Relaxed crystal structures

SrMg3SnN4 (Cm), relaxed in r2SCAN:
{"group": "Cm", "cell": {"a": 12.083, "b": 3.453, "c": 8.53, "beta": 134.4}, "sites": [["Sr", "2a", 0, 0, 0], ["Mg", "2a", 0.176, 0, 0.8396], ["Mg", "2a", 0.3687, 0, 0.5541], ["Mg", "2a", 0.8035, 0, 0.1846], ["Sn", "2a", 0.6291, 0, 0.458], ["N", "2a", 0.2334, 0, 0.6591], ["N", "2a", 0.3999, 0, 0.1829], ["N", "2a", 0.5886, 0, 0.8559], ["N", "2a", 0.7475, 0, 0.3628]]}
